Relaxed structures from a DFT study of interstitial W in In3AlAs4 (P-43m)

They can include metastable forms and reference structures, such as a clean host or a free molecule. Learned potentials proposed many of the starting structures, and made any amorphous part.

A periodic cell (Al12As48In36W, charge +2, atomic moments summing to 3 μB), relaxed in r2SCAN+rVV10:
97
Lattice="5.9727 11.9455 5.9727 5.9727 5.9727 -11.9455 -5.9727 11.9455 -5.9727" pbc="T T T"
As 1.311 19.402 -16.511
In -0.012 14.943 -14.92
In 3.059 17.896 -14.788
As 4.5 13.329 -13.305
As 1.415 16.489 -13.349
As 4.58 19.377 -13.317
As 4.56 25.344 -13.334
Al 0.006 11.948 -11.953
In 2.976 8.955 -11.93
Al 5.987 11.94 -11.895
In 2.985 14.947 -11.903
Al 0.006 17.927 -11.905
Al 5.98 17.914 -11.898
In 2.993 20.907 -11.886
Al 5.971 23.88 -11.931
As 4.565 10.485 -10.499
As 1.444 13.342 -10.503
As 7.406 13.388 -10.492
As -1.444 16.489 -10.504
As 4.548 16.489 -10.488
As 1.428 19.347 -10.485
As 7.399 19.36 -10.503
As 4.556 22.47 -10.487
As 7.376 25.31 -10.482
In 0.077 14.982 -9.002
In 8.934 17.922 -8.954
In 8.955 23.874 -8.955
In 0.012 8.969 -8.938
In 3.02 11.941 -8.939
In 8.974 11.987 -8.934
In 5.979 14.939 -8.929
In 2.989 17.918 -8.939
In 0.009 20.916 -8.934
In 5.974 20.904 -8.938
In 2.989 23.899 -8.946
In 5.918 9.036 -8.793
As 4.518 7.376 -7.356
As 1.43 10.538 -7.393
As -1.471 13.357 -7.44
As 4.561 13.371 -7.383
As 1.435 16.487 -7.362
As 7.4 16.501 -7.381
As 4.547 19.341 -7.392
As 10.489 19.356 -7.411
As 1.435 22.476 -7.386
As 7.407 22.463 -7.387
As 4.548 25.326 -7.39
As 7.452 10.553 -7.345
Al -0.004 5.97 -5.953
In 3.013 14.929 -5.959
In 8.939 14.936 -5.956
Al 0.009 17.938 -5.96
Al 5.969 17.921 -5.957
Al 11.857 17.908 -5.984
In 2.987 20.899 -5.987
In 2.983 8.99 -5.946
Al 0.056 11.95 -5.917
Al 5.98 11.96 -5.936
In -2.972 15.082 -5.94
W -2.899 12.062 -5.725
As 4.576 22.434 -4.569
As 1.426 7.416 -4.538
As -1.333 10.401 -4.529
As 4.558 10.519 -4.526
As 1.44 13.396 -4.521
As 7.402 13.384 -4.516
As -1.39 16.528 -4.492
As 4.554 16.489 -4.532
As 10.5 16.485 -4.526
As 1.452 19.35 -4.535
As 7.392 19.356 -4.532
In 2.965 23.891 -3.154
In -0.018 2.995 -2.968
In 3.002 6 -2.974
In 3.003 11.953 -2.985
In 0.02 14.938 -2.959
In 5.975 14.942 -2.966
In 2.989 17.902 -2.984
In 8.944 17.929 -2.987
In -0.01 20.883 -3
In 0.096 8.841 -2.798
As 1.414 4.575 -1.438
As 4.551 7.413 -1.41
As 1.459 10.546 -1.388
As 4.537 13.385 -1.423
As 1.437 16.499 -1.407
As 7.399 16.51 -1.416
As 4.561 19.33 -1.443
As 1.478 22.522 -1.409
In 3.011 8.962 0.038
Al 5.959 11.949 -0.012
In 2.987 14.932 0.012
In 8.959 14.945 -0.017
In 2.982 20.799 0.008
As 7.356 13.423 1.395
As 4.543 16.493 1.437
As 4.557 10.543 1.457

A periodic cell (Al12As48In36W), relaxed in r2SCAN+rVV10:
97
Lattice="5.9727 11.9455 5.9727 5.9727 5.9727 -11.9455 -5.9727 11.9455 -5.9727" pbc="T T T"
In 2.985 11.95 -14.931
In 0.001 14.935 -14.93
In 2.985 17.92 -14.916
As 4.53 13.379 -13.359
As 1.431 16.48 -13.358
As 4.547 25.33 -13.369
Al 0.016 17.938 -11.962
Al -0.011 11.934 -11.922
In 2.966 14.913 -11.898
In 2.994 20.9 -11.945
Al 5.968 23.892 -11.941
As 4.608 10.45 -10.58
As -1.501 16.556 -10.576
As 1.393 13.349 -10.474
As 7.388 13.389 -10.505
As 4.543 16.49 -10.518
As 1.439 19.337 -10.507
As 7.396 19.347 -10.517
As 4.543 22.462 -10.516
As 7.397 25.32 -10.518
In 3.093 11.849 -9.066
In -0.104 15.044 -9.058
In 2.993 5.978 -8.963
In 0.012 9.003 -8.964
In -2.952 11.963 -8.965
In 8.948 17.908 -8.965
In 5.965 20.901 -8.958
In 2.988 23.891 -8.961
In 6.012 8.938 -8.945
In 8.944 11.963 -8.942
In 5.921 14.915 -8.94
In 2.969 17.872 -8.944
In 0.007 20.888 -8.945
As 4.543 7.413 -7.402
As 7.397 10.524 -7.383
As 1.412 10.566 -7.381
As 4.502 13.347 -7.368
As -1.384 13.358 -7.382
W 1.468 13.413 -7.438
As 1.397 16.458 -7.37
As 7.388 16.476 -7.406
As 4.529 19.335 -7.41
As 1.428 22.463 -7.4
As 7.39 22.471 -7.402
As 4.553 25.312 -7.401
Al -0.001 5.983 -5.969
In -2.991 8.965 -5.971
In 2.994 9.001 -5.982
Al -5.965 11.947 -5.974
Al 5.948 11.935 -5.957
In -2.948 14.941 -5.984
In 8.957 14.937 -5.969
Al -0.016 17.894 -5.955
Al 5.991 17.938 -5.99
In 2.973 20.89 -5.978
In 8.939 20.883 -6.006
Al -0.028 11.918 -5.936
In 3.09 15.043 -5.871
As 1.424 7.432 -4.558
As -4.521 13.375 -4.56
As 1.411 13.361 -4.584
As 4.526 22.45 -4.558
As -1.449 10.505 -4.519
As 4.557 10.504 -4.522
As 7.399 13.368 -4.55
As -1.448 16.506 -4.521
As 10.521 16.494 -4.546
As 4.603 16.558 -4.472
As 1.413 19.344 -4.545
As 7.4 19.355 -4.538
In 2.957 6.015 -2.972
In -0.007 8.965 -2.973
In 2.99 11.961 -3.017
In 0.012 14.942 -3.016
In 5.993 14.908 -2.962
In 2.968 17.959 -2.952
In 0.005 20.918 -2.981
As 1.431 4.541 -1.431
As 4.544 7.399 -1.41
As 1.434 10.535 -1.439
As -1.414 13.384 -1.437
As 4.539 13.369 -1.422
As 1.423 16.493 -1.423
As 7.402 16.501 -1.428
As 4.563 19.375 -1.426
As 1.443 22.482 -1.436
Al 0.021 5.992 -0.019
In 2.977 8.97 0
Al -0.001 11.946 -0.005
Al 5.97 11.94 0.003
In 2.984 14.934 0.001
In 8.938 14.907 -0.024
As 4.542 10.515 1.428
As 7.397 13.368 1.431
As 4.543 16.496 1.426
In 5.97 14.934 2.98
As 4.545 13.362 4.532

A periodic cell (Al12As48In36W, charge +1, atomic moments summing to 2.3 μB), relaxed in r2SCAN+rVV10:
97
Lattice="5.9727 11.9455 5.9727 5.9727 5.9727 -11.9455 -5.9727 11.9455 -5.9727" pbc="T T T"
As 1.202 19.535 -16.673
In 0.02 14.97 -14.946
In 3.01 17.933 -14.784
As 4.502 13.344 -13.323
As 1.411 16.493 -13.323
As 4.576 19.363 -13.293
In 2.968 14.931 -11.902
Al -0.009 17.917 -11.903
Al 5.985 17.912 -11.902
In 2.999 20.914 -11.887
As 4.594 10.475 -10.53
As 1.413 13.355 -10.501
As -1.445 16.477 -10.506
As 4.549 16.478 -10.502
As 1.425 19.347 -10.499
As 4.565 22.479 -10.497
As 7.391 25.312 -10.512
In 3.045 11.938 -9.02
In 0.017 14.949 -8.953
In 5.982 14.922 -8.952
In 2.984 17.908 -8.959
In 2.995 23.91 -8.963
In 5.98 20.909 -8.945
In 5.952 9.002 -8.82
As 1.479 10.528 -7.485
As 4.519 7.379 -7.361
As 7.452 10.55 -7.357
As -1.498 13.318 -7.402
As 4.558 13.353 -7.416
As 1.43 16.486 -7.377
As 7.408 16.487 -7.415
As 4.547 19.334 -7.413
As 1.438 22.474 -7.413
As 7.422 22.466 -7.401
As 4.566 25.34 -7.425
Al 0.002 5.984 -5.985
In 2.966 8.986 -5.973
Al 0.095 11.915 -6.01
Al 5.978 11.955 -5.956
In 3.004 14.905 -5.991
In 8.952 14.937 -5.972
In -3.003 15.086 -5.999
Al 0 17.936 -5.976
Al 5.981 17.91 -5.99
Al 11.852 17.942 -6.034
In 2.984 20.893 -6.005
In 8.978 20.894 -5.989
Al 5.984 23.899 -6.004
W -2.914 12.033 -5.498
As -1.221 10.301 -4.739
As 1.394 7.447 -4.551
As 1.428 13.372 -4.555
As 4.561 16.464 -4.581
As 10.518 16.498 -4.559
As 7.41 19.346 -4.571
As 1.434 19.359 -4.551
As 4.576 22.436 -4.602
As 4.547 10.517 -4.548
As 7.402 13.386 -4.537
As -1.405 16.508 -4.526
In 2.983 23.893 -3.151
In 2.988 6.024 -3.038
In 5.974 8.972 -2.981
In 2.992 11.949 -3.001
In -0.014 14.899 -2.985
In 5.978 14.944 -2.982
In 2.979 17.869 -3.047
In 8.961 17.931 -3.009
In 0.014 20.914 -2.978
In 5.99 20.902 -3.012
In 0.024 8.919 -2.848
As 1.416 4.599 -1.51
As 1.421 16.483 -1.454
As 4.562 19.287 -1.523
As 4.545 7.403 -1.441
As 1.457 10.542 -1.394
As 4.537 13.382 -1.444
As 7.409 16.513 -1.439
As -1.409 19.366 -1.412
As 1.513 22.539 -1.404
In 3 20.762 -0.061
Al 0.019 5.96 0.006
In 3.013 8.952 0.012
Al 5.964 11.946 -0.032
In 2.982 14.938 -0.019
In 8.97 14.945 -0.04
Al 0.008 17.906 -0.009
As 1.437 7.401 1.425
As 4.569 10.525 1.429
As 1.422 13.397 1.42
As 7.373 13.411 1.367
As 4.543 16.501 1.4
In 2.953 11.936 2.936
In 3.004 6.003 2.99
In 5.959 14.939 2.959
In 2.994 17.909 2.972
As 4.498 13.373 4.457

A periodic cell (Al12As48In36W, charge +3, atomic moments summing to 2.5 μB), relaxed in r2SCAN+rVV10:
97
Lattice="5.9727 11.9455 5.9727 5.9727 5.9727 -11.9455 -5.9727 11.9455 -5.9727" pbc="T T T"
As 1.415 19.352 -16.475
In 2.959 11.953 -14.872
In 0.074 14.886 -14.917
In 2.979 17.95 -14.904
As 1.417 16.505 -13.364
Al 0.014 11.987 -11.978
In 2.989 8.965 -11.904
In 2.993 14.939 -11.934
In -2.964 14.962 -11.926
Al -0.034 17.904 -11.931
In 2.995 20.899 -11.947
As 4.564 10.531 -10.539
As 1.436 13.356 -10.505
As 7.4 13.386 -10.499
As -1.404 16.469 -10.496
As 4.545 16.489 -10.515
As 1.42 19.341 -10.538
As 7.382 19.321 -10.519
As 4.549 22.458 -10.524
In 5.94 8.971 -8.965
In 3 11.906 -8.972
In 8.938 11.915 -8.974
In 5.952 14.932 -8.95
In 2.987 17.909 -8.968
In 8.945 17.906 -8.968
In 5.962 20.892 -8.973
In 2.998 23.879 -8.973
In -3.037 12.014 -8.941
In 0.025 14.911 -8.932
In 0.048 20.855 -8.91
W 1.462 7.431 -7.432
As 4.407 7.394 -7.4
As 1.429 10.374 -7.398
As 7.385 10.495 -7.39
As -1.413 13.35 -7.39
As 4.523 13.354 -7.401
As 1.429 16.498 -7.401
As 7.384 16.506 -7.387
As 4.558 19.337 -7.396
As 10.481 19.32 -7.371
As 7.376 22.429 -7.376
As 1.43 22.481 -7.403
As 4.528 25.341 -7.421
In -2.958 8.976 -5.954
Al -0.01 11.895 -5.961
Al -5.925 11.957 -6.006
Al 6.009 11.986 -5.99
In -2.976 14.931 -5.964
In 2.96 14.912 -5.995
In 8.925 14.878 -6.047
Al -0.006 17.903 -5.968
In 2.934 20.853 -6.026
Al 5.954 17.904 -5.94
In 3.177 9.139 -5.789
As 10.637 16.346 -4.673
As 4.401 22.578 -4.668
As 1.427 7.393 -4.646
As 1.423 13.348 -4.567
As 4.52 16.472 -4.567
As -1.449 10.535 -4.525
As 7.413 13.395 -4.522
As -1.427 16.482 -4.546
As 1.422 19.34 -4.532
As 4.666 10.638 -4.401
As 7.387 19.342 -4.405
In 9.142 17.74 -3.18
In 5.786 21.092 -3.161
In 3.014 5.95 -3
In -0.014 8.984 -3.007
In 0.003 14.926 -3.006
In 5.948 14.962 -3.011
In 2.999 17.896 -3.011
In -0.023 20.897 -2.997
In -0.005 2.963 -2.923
In 2.959 12.012 -2.929
As -1.433 19.311 -1.456
As 1.444 22.436 -1.451
As 1.439 4.557 -1.434
As -1.412 7.413 -1.438
As 4.53 7.396 -1.42
As 1.439 10.501 -1.432
As -1.412 13.383 -1.425
As 4.571 13.414 -1.407
As 1.438 16.496 -1.443
As 7.396 16.598 -1.426
As 4.649 19.333 -1.425
Al 0.026 5.999 -0.005
In 2.987 8.957 0.015
Al -0.008 11.925 -0.01
Al 5.968 11.943 0.006
In 2.936 14.903 -0.011
Al -0.005 17.904 -0.014
Al 5.843 17.782 0.139
As 4.542 10.523 1.428
As 7.373 13.42 1.41
As 1.463 19.313 1.399
As 4.451 16.403 1.522

A periodic cell (Al12As48In36W, charge +4, atomic moments summing to 1.6 μB), relaxed in r2SCAN+rVV10:
97
Lattice="5.9727 11.9455 5.9727 5.9727 5.9727 -11.9455 -5.9727 11.9455 -5.9727" pbc="T T T"
As 4.511 13.346 -13.358
As 1.393 16.492 -13.393
As 4.534 25.306 -13.366
As 4.547 19.333 -13.339
In 3.123 15.108 -12.041
Al 0.014 17.932 -11.939
Al 5.988 17.918 -11.922
In 2.991 20.9 -11.938
As 4.593 10.451 -10.562
As -1.475 16.519 -10.559
As 1.442 13.333 -10.48
As 1.418 19.364 -10.515
As 7.401 19.353 -10.509
As 4.537 22.463 -10.523
As 4.574 16.523 -10.432
In 6.024 8.941 -8.956
In 8.958 11.947 -8.954
W -0.055 11.984 -8.974
In 3.226 11.954 -8.975
In 0.008 15.129 -8.966
In 8.946 17.922 -8.958
In 5.967 20.914 -8.986
In 2.996 23.894 -8.985
In 5.964 26.867 -8.99
In 6.018 14.917 -8.939
In 2.98 17.975 -8.943
In 0.003 20.91 -8.947
As 4.559 7.372 -7.455
As 1.393 10.563 -7.467
As 7.42 10.504 -7.405
As -1.419 13.347 -7.395
As 1.47 16.522 -7.357
As 7.412 16.493 -7.394
As 4.582 19.365 -7.381
As 1.432 22.504 -7.403
As 7.413 22.451 -7.427
As 4.535 25.333 -7.421
As 4.597 13.396 -7.339
In 2.831 20.762 -6.076
Al 5.978 23.893 -6.095
Al 6.017 11.916 -5.959
In 8.952 14.916 -5.974
Al -0.024 17.92 -5.971
Al 5.951 17.864 -5.969
Al 11.913 17.915 -5.97
In 8.953 20.891 -5.999
In 3.131 8.852 -5.868
In 2.984 14.911 -5.948
In -3.142 15.098 -5.884
Al -0.011 11.919 -5.837
As 1.385 7.426 -4.564
As -4.523 13.334 -4.562
As 10.505 16.483 -4.55
As 7.414 19.31 -4.595
As -1.455 10.478 -4.51
As 4.543 10.557 -4.519
As 1.43 13.372 -4.521
As 7.4 13.374 -4.54
As -1.409 16.474 -4.532
As 4.532 16.468 -4.531
As 1.385 19.32 -4.49
As 4.555 22.497 -4.514
In 2.996 6.037 -2.998
In -2.962 11.958 -2.961
In -0.012 14.902 -2.953
In 5.959 14.903 -2.986
In 2.969 17.872 -2.985
In 8.941 17.884 -3
In -0.059 20.9 -2.98
In 2.752 23.91 -2.995
In -0.006 8.956 -2.94
In 2.964 11.943 -2.944
In 5.99 20.694 -2.95
As 1.387 4.595 -1.511
As 4.549 7.417 -1.42
As 1.419 10.508 -1.403
As 4.533 13.373 -1.422
As 1.414 16.475 -1.429
As 7.387 16.478 -1.447
As 4.496 19.294 -1.39
As 1.384 22.427 -1.398
Al 0.01 5.985 0.007
In 2.983 8.954 0.01
Al 5.925 11.922 -0.001
In 2.973 14.923 -0.004
In 8.948 14.928 -0.033
Al -0.011 17.898 -0.011
Al 5.974 17.877 -0.001
In 2.974 20.893 0.01
As 1.433 7.393 1.427
As 4.519 10.517 1.438
As 7.337 13.422 1.371
As 4.514 16.502 1.421
As 1.404 19.346 1.404
In 5.912 14.938 2.972
In 2.957 17.936 2.957
As 4.539 13.368 4.539

A periodic cell (Al6As24In18W), relaxed in r2SCAN+rVV10:
49
Lattice="-5.9727 -5.9727 5.9727 -5.9727 5.9727 5.9727 -5.9727 0 -11.9455" pbc="T T T"
In -8.912 0.039 -8.997
As -10.482 -1.374 -7.418
As -7.377 1.47 -7.398
Al -11.94 -5.933 -5.951
In -8.944 -2.939 -5.981
Al -11.883 0.074 -5.982
In -8.96 3.026 -6.01
Al -5.967 0.041 -5.935
As -10.503 -4.486 -4.54
As -7.385 -1.407 -4.546
As -13.269 -1.32 -4.468
As -10.455 1.475 -4.524
As -4.557 1.468 -4.497
As -13.322 4.564 -4.528
In -2.884 -0.047 -3.089
In -5.938 -2.915 -2.974
In -8.878 0.042 -2.972
In -14.928 0.075 -2.981
In -11.896 3.021 -2.972
In -11.878 -2.943 -2.932
W -4.49 1.549 -1.458
As -10.452 -1.373 -1.395
As -4.54 -1.325 -1.4
As -7.33 1.437 -1.37
As -13.344 1.479 -1.422
As -10.5 4.604 -1.41
Al -11.891 0.069 0.006
In -8.934 3.016 -0.021
In -8.934 -2.961 0.06
Al -5.965 0.028 0.073
As -13.425 -1.317 1.382
As -4.5 1.469 1.389
As -7.329 4.542 1.381
As -7.377 -1.404 1.469
As -10.477 1.48 1.456
In -12.045 -2.836 2.894
In -5.954 -2.959 3.002
In -8.946 0.003 3.014
In -14.929 0.086 3.023
In -5.92 3.005 2.97
As -7.391 -4.532 4.545
As -7.366 1.469 4.536
As -10.5 -1.437 4.574
As -13.343 1.486 4.562
In -8.91 3.065 5.946
Al -11.893 0.044 5.961
In -8.773 -2.84 6.052
As -10.479 1.497 7.385
As -10.51 -1.368 10.51

A periodic cell (Al12As48In36W), relaxed in r2SCAN+rVV10:
97
Lattice="5.9727 11.9455 5.9727 5.9727 5.9727 -11.9455 -5.9727 11.9455 -5.9727" pbc="T T T"
As 1.423 19.34 -16.489
In 2.967 11.99 -14.901
In 0.009 14.942 -14.928
As 1.443 16.508 -13.383
As 4.554 25.311 -13.357
In 3.018 20.911 -11.955
In 2.988 8.962 -11.948
Al 5.972 11.946 -11.942
In 2.984 14.934 -11.945
Al 0.005 17.911 -11.946
Al 5.944 17.892 -11.905
Al 5.965 23.855 -11.931
As 4.539 10.526 -10.514
As 1.42 13.377 -10.526
As -1.431 16.494 -10.515
As 4.519 16.478 -10.492
As 1.441 19.347 -10.538
As 4.517 22.482 -10.497
As 7.383 25.319 -10.527
In 5.97 8.957 -8.965
In 2.982 11.958 -8.959
In 0 14.931 -8.958
In 5.977 20.913 -8.992
In 8.926 11.995 -8.944
In 5.962 14.935 -8.947
In 2.984 17.924 -8.948
In 0.037 20.879 -8.943
In 2.975 23.917 -8.946
As 4.55 7.389 -7.411
As 1.417 10.526 -7.41
As 7.402 10.514 -7.409
As -1.416 13.363 -7.401
As 4.536 13.377 -7.388
As 1.432 16.48 -7.394
As 7.41 16.507 -7.414
As 10.512 19.337 -7.397
As 4.565 19.354 -7.409
As 1.434 22.469 -7.394
As 7.398 22.463 -7.406
As 4.556 25.329 -7.394
In 2.988 2.99 -5.975
Al 0.022 5.985 -5.988
In 2.967 8.936 -6.012
Al 5.99 11.956 -5.99
In -3.011 14.901 -6.003
In 8.961 14.94 -5.979
Al 0.014 17.929 -5.989
Al 5.976 17.916 -5.977
In 2.996 20.894 -5.974
Al 5.971 23.882 -5.969
Al -0.007 11.929 -5.949
In 2.969 14.912 -5.931
As 4.602 10.447 -4.605
As -1.45 10.507 -4.558
As 4.537 16.495 -4.55
As -1.512 16.553 -4.603
As 7.397 19.352 -4.551
As 1.424 7.415 -4.545
As 1.398 13.354 -4.508
As 7.39 13.392 -4.548
As 10.514 16.49 -4.542
As 1.435 19.335 -4.542
As 4.539 22.461 -4.544
In 3.086 11.848 -3.098
In -0.11 15.04 -3.086
In 0.024 2.957 -2.962
In 2.991 5.987 -2.992
In 0.008 9.001 -2.99
In -2.951 11.962 -2.986
In 5.931 14.919 -2.983
In 2.966 17.874 -2.97
In 8.952 17.915 -2.994
In 0.007 20.886 -2.978
In 5.964 20.898 -2.986
In 2.986 23.893 -2.993
W 1.461 13.428 -1.474
As 1.433 4.558 -1.436
As -1.405 7.424 -1.425
As 4.542 7.412 -1.424
As 1.41 10.571 -1.414
As 4.515 13.348 -1.416
As -1.385 13.354 -1.394
As 1.403 16.45 -1.403
As 7.393 16.479 -1.443
As 4.536 19.331 -1.434
As 1.43 22.465 -1.437
In 2.99 9.002 -0.011
Al 5.952 11.928 0.004
In 2.976 20.889 -0.011
Al -0.001 23.878 0.001
In 3.106 15.034 0.087
As 1.419 7.433 1.406
As 4.555 10.509 1.446
As 1.404 13.375 1.38
As 7.397 13.37 1.41
As 4.601 16.553 1.502
In 2.982 11.962 2.948

A periodic cell (Al12As48In36W), relaxed in r2SCAN+rVV10:
97
Lattice="5.9727 11.9455 5.9727 5.9727 5.9727 -11.9455 -5.9727 11.9455 -5.9727" pbc="T T T"
As 1.127 19.183 -16.648
In 0.057 15.03 -14.94
As 1.545 16.624 -13.466
As 4.671 19.491 -13.207
Al 0.018 11.963 -11.978
In -2.967 14.937 -11.963
In 2.953 14.948 -11.993
Al 0.017 17.907 -11.993
In 2.945 20.946 -11.885
Al 5.936 23.858 -11.943
As 4.539 16.476 -10.556
As 4.539 10.505 -10.527
As 1.403 13.402 -10.519
As -1.438 16.516 -10.532
As 1.4 19.342 -10.529
As 4.52 22.478 -10.486
As 7.319 25.254 -10.48
In 6 8.949 -8.985
In 2.944 11.919 -8.973
In 5.954 14.93 -8.982
In 2.991 17.907 -9.009
In 5.985 20.924 -8.957
In 2.999 23.955 -8.951
In 0.022 9.009 -8.924
In 8.961 12.039 -8.939
In -0.005 14.987 -8.948
As -1.509 13.19 -7.675
As 4.564 19.313 -7.459
As 4.544 7.408 -7.423
As 7.424 10.525 -7.437
As 4.545 13.341 -7.45
As 1.451 16.511 -7.396
As 7.394 16.488 -7.436
As 1.437 22.485 -7.436
As 7.43 22.476 -7.412
As 4.594 25.375 -7.422
As 1.366 10.607 -7.329
Al 11.728 17.787 -6.075
In 3.01 20.879 -6.07
Al 0.015 5.945 -5.962
In 2.942 8.957 -6.015
Al 5.942 11.904 -6.003
In 3.027 14.913 -6.019
In 8.873 14.871 -5.988
Al 5.988 17.92 -5.995
Al 0.065 18.007 -5.994
In 8.963 20.886 -5.986
Al -0.106 12.087 -5.851
In -2.694 14.965 -5.713
W -2.711 12.283 -5.619
As -1.548 10.242 -4.754
As 4.595 22.386 -4.663
As 4.512 10.495 -4.577
As 7.341 13.331 -4.559
As 10.403 16.404 -4.558
As 4.567 16.471 -4.596
As 1.472 19.411 -4.559
As 1.413 7.408 -4.537
As 1.454 13.44 -4.539
As 7.382 19.374 -4.549
As -1.277 16.687 -4.439
In 2.915 23.807 -3.291
In 3.001 17.891 -3.068
In -2.953 5.967 -3
In 2.959 5.957 -2.964
In -0.008 8.984 -2.968
In 5.966 8.978 -3.008
In 2.999 11.965 -3.025
In 5.983 14.946 -2.995
In 8.95 17.94 -3.011
In 0.026 20.952 -2.986
In 0.079 2.98 -2.894
In -2.736 12.223 -2.941
In 0.074 14.99 -2.946
As 4.552 7.412 -1.455
As 1.436 10.556 -1.451
As 4.533 13.391 -1.463
As 4.599 19.252 -1.523
As -1.417 7.393 -1.418
As 1.496 16.544 -1.396
As 7.419 16.499 -1.441
As -1.401 19.388 -1.411
As 1.518 22.523 -1.407
As 1.565 4.458 -1.299
Al 5.933 11.939 -0.059
In 2.881 20.614 -0.131
Al 0.033 5.929 -0.013
In 2.985 8.955 -0.034
Al 0.04 11.945 0.041
In 3.033 14.95 0.018
As 7.317 13.415 1.332
As 1.419 7.416 1.4
As 4.536 10.514 1.394
As 1.437 13.413 1.415
As 4.606 16.468 1.475
In 2.949 11.935 2.921
As 4.477 13.353 4.465

A periodic cell (Al6As24In18W, charge +1, atomic moments summing to 2.3 μB), relaxed in r2SCAN+rVV10:
49
Lattice="-5.9727 -5.9727 5.9727 -5.9727 5.9727 5.9727 -5.9727 0 -11.9455" pbc="T T T"
As -7.472 1.412 -7.419
In -8.854 -3.041 -5.965
Al -6.001 0.03 -6.016
In -8.982 2.999 -5.988
As -7.385 -1.402 -4.566
As -10.515 1.445 -4.559
As -4.588 1.47 -4.619
As -10.398 -4.506 -4.413
In -3.143 -0.126 -3.158
In -5.982 -2.975 -3.01
In -8.974 -0.006 -3.03
In -11.947 3.004 -3.03
In -11.929 -3.009 -2.885
As -13.358 1.411 -1.505
As -7.426 1.462 -1.513
As -10.521 -1.375 -1.427
As -4.571 -1.433 -1.427
As -10.55 4.54 -1.435
Al -6.001 0.071 -0.08
In -8.974 -2.943 -0.02
Al -11.942 0.051 -0.015
In -8.963 2.975 -0.04
Al -17.834 0.03 0.053
As -7.423 -1.332 1.338
As -13.372 -1.408 1.369
As -4.585 1.412 1.433
As -10.516 1.456 1.418
As -7.394 4.534 1.376
In -5.954 -2.922 2.755
In -11.958 -2.959 2.938
In -2.985 -0.037 2.93
In -8.98 0.001 2.964
In -5.998 2.993 2.975
In -14.843 -0.099 3.068
As -7.729 -4.322 4.158
As -10.601 -1.356 4.504
As -7.417 1.423 4.502
As -13.391 1.489 4.54
As -4.568 4.536 4.537
As -4.585 -1.485 4.58
W -6.122 -3.439 5.746
In -9.139 -2.951 5.934
In -8.934 2.993 5.925
Al -11.986 0.064 5.952
Al -5.978 0.054 5.953
As -7.346 -1.505 7.331
As -10.466 1.411 7.349
As -7.387 4.549 7.354
In -8.977 -0.051 8.947

A periodic cell (Al6As24In18W, charge +1, atomic moments summing to 2.3 μB), relaxed in r2SCAN+rVV10:
49
Lattice="-5.9727 -5.9727 5.9727 -5.9727 5.9727 5.9727 -5.9727 0 -11.9455" pbc="T T T"
As -10.527 -1.446 -7.362
As -7.467 1.458 -7.393
In -9.03 -3.056 -5.907
Al -6.123 -0.148 -5.873
In -9.056 2.97 -5.935
As -4.572 1.453 -4.702
As -10.571 1.386 -4.489
As -10.613 -4.566 -4.409
As -7.514 -1.509 -4.444
In -12.219 -2.807 -3.24
In -2.961 0.03 -3.105
In -6.012 2.959 -3.071
In -12.001 3 -2.992
In -9.104 -0.121 -2.892
In -14.985 0.054 -2.907
W -10.808 -4.47 -1.476
As -4.492 -1.369 -1.491
As -7.427 1.382 -1.505
As -10.642 -1.669 -1.353
As -13.38 1.426 -1.382
As -10.602 4.574 -1.387
In -8.674 -3.051 -0.068
Al -5.961 0.014 -0.052
In -8.9 3.005 -0.07
Al -11.981 -0.057 0.021
Al -0.047 -0.025 0.048
As -10.469 1.412 1.327
As -1.487 -1.452 1.426
As -13.461 -1.435 1.436
As -7.361 -1.404 1.418
As -4.558 1.418 1.428
As -7.366 4.55 1.369
In -8.98 -0.011 2.941
In -11.8 3.012 2.901
In -5.963 -2.973 2.99
In -3.019 -0.031 2.993
In -5.986 3.001 2.957
In -14.799 0.026 3.098
As -7.379 -4.567 4.506
As -10.509 -1.497 4.459
As -13.067 1.394 4.511
As -7.421 1.436 4.482
As -4.594 4.546 4.566
In -9.004 -3.074 5.883
Al -5.995 0.038 5.931
In -8.972 2.984 5.918
Al -11.795 -0.065 5.992
As -7.617 -1.291 7.251
As -10.49 1.459 7.414

A periodic cell (Al6As24In18W, charge +3, atomic moments summing to 2.3 μB), relaxed in r2SCAN+rVV10:
49
Lattice="-5.9727 -5.9727 5.9727 -5.9727 5.9727 5.9727 -5.9727 0 -11.9455" pbc="T T T"
As -7.381 1.343 -7.485
In -9.017 -3.023 -5.954
Al -5.991 -0.026 -5.97
In -8.775 2.909 -5.966
As -7.455 -1.447 -4.587
As -4.572 1.406 -4.557
As -10.53 -4.603 -4.545
As -10.511 1.425 -4.548
In -11.936 -3.028 -3.024
In -6.067 -3.014 -3.003
In -3.056 -0.036 -2.998
In -5.967 2.949 -2.992
In -8.874 -0.12 -2.869
In -11.976 2.908 -2.83
As -4.636 -1.45 -1.469
As -10.574 -1.459 -1.438
As -13.47 1.354 -1.398
As -7.416 1.448 -1.417
As -10.538 4.53 -1.424
In -8.995 -3.014 -0.01
Al -11.975 -0.028 -0.004
Al -6.029 -0.032 -0.012
In -9 2.965 -0.012
As -7.439 -1.446 1.427
As -4.532 1.36 1.371
As -10.591 1.455 1.396
As -7.477 4.537 1.409
As -13.362 -1.441 1.457
In -6.04 2.905 2.796
In -9.161 -0.125 2.858
In -6.072 -3.018 2.998
In -14.96 -0.042 2.984
In -3.135 -0.026 3.068
As -7.47 -4.601 4.519
As -13.432 1.404 4.531
As -7.478 1.396 4.504
As -10.56 -1.461 4.58
As -4.624 -1.509 4.564
As -4.59 4.445 4.556
In -8.967 -3.018 5.941
In -9.211 2.896 5.941
Al -6.018 -5.941 5.963
Al -6.012 -0.064 5.971
Al -12.02 -0.027 5.952
W -6.046 2.921 5.969
As -7.414 -1.497 7.383
As -7.453 4.475 7.383
As -10.626 1.35 7.46
In -8.928 -0.03 8.874
